Relaxed crystal structures

TlFeS2 (C2/m), relaxed in PBE:
{"group": "C2/m", "cell": {"a": 12.169, "b": 5.204, "c": 7.086, "beta": 117.71}, "sites": [["Tl", "4i", 0.1837, 0, 0.656], ["Fe", "4g", 0, 0.2504, 0], ["S", "4i", 0.1607, 0, 0.0732], ["S", "4i", 0.4618, 0, 0.7268]]}

CuFeS4 (P21/c), relaxed in PBE:
{"group": "P2_1/c", "cell": {"a": 5.635, "b": 5.602, "c": 5.583, "beta": 89.13}, "sites": [["Fe", "2a", 0, 0, 0], ["Cu", "2d", 0.5, 0, 0.5], ["S", "4e", 0.3788, 0.4, 0.4014], ["S", "4e", 0.0933, 0.6207, 0.8781]]}

NiFeS4 (P21/c), relaxed in PBE:
{"group": "P2_1/c", "cell": {"a": 5.528, "b": 5.525, "c": 5.519, "beta": 89.91}, "sites": [["Fe", "2a", 0, 0, 0], ["Ni", "2d", 0.5, 0, 0.5], ["S", "4e", 0.3792, 0.3934, 0.3939], ["S", "4e", 0.103, 0.6202, 0.8798]]}

Cu3FeS4 (P21/m), relaxed in PBE:
{"group": "P2_1/m", "cell": {"a": 6.518, "b": 3.768, "c": 11.251, "beta": 89.53}, "sites": [["Fe", "2e", 0.9181, 0.25, 0.0707], ["Cu", "2e", 0.424, 0.75, 0.077], ["Cu", "2e", 0.0831, 0.75, 0.3462], ["Cu", "2e", 0.5883, 0.25, 0.3456], ["S", "2e", 0.0813, 0.75, 0.1361], ["S", "2e", 0.5933, 0.25, 0.1414], ["S", "2e", 0.7503, 0.75, 0.4083], ["S", "2e", 0.2518, 0.25, 0.402]]}

Cu3FeS4 (I-42m), relaxed in PBE:
{"group": "I-42m", "cell": {"a": 5.236, "c": 10.377}, "sites": [["Fe", "2a", 0, 0, 0], ["Cu", "2b", 0, 0, 0.5], ["Cu", "4d", 0, 0.5, 0.25], ["S", "8i", 0.2435, 0.2435, 0.1224]]}

Cu4FeS5 (I-4), relaxed in PBE:
{"group": "I-4", "cell": {"a": 8.235, "c": 5.212}, "sites": [["Fe", "2a", 0, 0, 0], ["Cu", "8g", 0.4001, 0.1996, -0.001], ["S", "2c", 0, 0.5, 0.25], ["S", "8g", 0.194, 0.0958, 0.2405]]}

FeS3 (Pnnm), relaxed in PBE:
{"group": "Pnnm", "cell": {"a": 4.568, "b": 5.492, "c": 10.065}, "sites": [["Fe", "4e", 0, 0, 0.3267], ["S", "4g", 0.1976, 0.3938, 0], ["S", "8h", 0.1791, 0.3801, 0.326]]}

Cu4FeS5 (Cmc21), relaxed in PBE:
{"group": "Cmc2_1", "cell": {"a": 18.182, "b": 6.314, "c": 6.204}, "sites": [["Fe", "4a", 0, 0.3307, 0.002], ["Cu", "8b", 0.1998, 0.336, 0.0183], ["Cu", "8b", 0.3989, 0.331, 0.0106], ["S", "4a", 0, 0.3417, 0.3649], ["S", "8b", 0.2015, 0.3329, 0.3791], ["S", "8b", 0.4017, 0.3319, 0.3789]]}

Cu4FeS5 (Imm2), relaxed in PBE:
{"group": "Imm2", "cell": {"a": 3.709, "b": 18.423, "c": 5.206}, "sites": [["Fe", "2a", 0, 0, 0], ["Cu", "4d", 0, 0.1995, 0.0144], ["Cu", "4d", 0, 0.3989, 0.0044], ["S", "2b", 0, 0.5, 0.7428], ["S", "4d", 0, 0.2986, 0.7591], ["S", "4d", 0, 0.0985, 0.7601]]}

Cu4FeS5 (P2), relaxed in PBE:
{"group": "P2", "cell": {"a": 8.298, "b": 5.156, "c": 8.29, "beta": 90.1}, "sites": [["Fe", "2e", 0.1974, 0, 0.0993], ["Cu", "2e", 0.598, 0.0093, 0.3009], ["Cu", "1b", 0, 0.0248, 0.5], ["Cu", "2e", 0.2994, 0.5106, 0.3999], ["Cu", "2e", 0.1014, 0.511, 0.7997], ["Cu", "1c", 0.5, 0.4996, 0], ["S", "1a", 0, 0.2441, 0], ["S", "2e", 0.3901, 0.2478, 0.1972], ["S", "2e", 0.2034, 0.2629, 0.6012], ["S", "1d", 0.5, 0.7568, 0.5], ["S", "2e", 0.1006, 0.7671, 0.2987], ["S", "2e", 0.3004, 0.7631, 0.905]]}
